Relaxed crystal structures

CuSc2S4 (Fd-3m), relaxed in r2SCAN:
{"group": "Fd-3m", "origin": 2, "cell": {"a": 10.381}, "sites": [["Cu", "8a", 0.125, 0.125, 0.125], ["Sc", "16d", 0.5, 0.5, 0.5], ["S", "32e", 0.2527, 0.2527, 0.2527]]}

Sc3S4 (Fd-3m), relaxed in r2SCAN:
{"group": "Fd-3m", "origin": 2, "cell": {"a": 10.721}, "sites": [["Sc", "8a", 0.125, 0.125, 0.125], ["Sc", "16d", 0.5, 0.5, 0.5], ["S", "32e", 0.2574, 0.2574, 0.2574]]}

Sc2TiS4 (Fd-3m), relaxed in r2SCAN:
{"group": "Fd-3m", "origin": 2, "cell": {"a": 10.678}, "sites": [["Ti", "8a", 0.125, 0.125, 0.125], ["Sc", "16d", 0.5, 0.5, 0.5], ["S", "32e", 0.2575, 0.2575, 0.2575]]}

CoSc2S4 (Fd-3m), relaxed in r2SCAN:
{"group": "Fd-3m", "origin": 2, "cell": {"a": 10.445}, "sites": [["Co", "8a", 0.125, 0.125, 0.125], ["Sc", "16d", 0.5, 0.5, 0.5], ["S", "32e", 0.2534, 0.2534, 0.2534]]}

NiSc2S4 (Imma), relaxed in r2SCAN:
{"group": "Imma", "cell": {"a": 7.306, "b": 7.583, "c": 10.185}, "sites": [["Ni", "4e", 0, 0.25, 0.6359], ["Sc", "4a", 0, 0, 0], ["Sc", "4c", 0.25, 0.25, 0.25], ["S", "8h", 0, 0.0137, 0.2517], ["S", "8i", 0.243, 0.25, 0.9975]]}
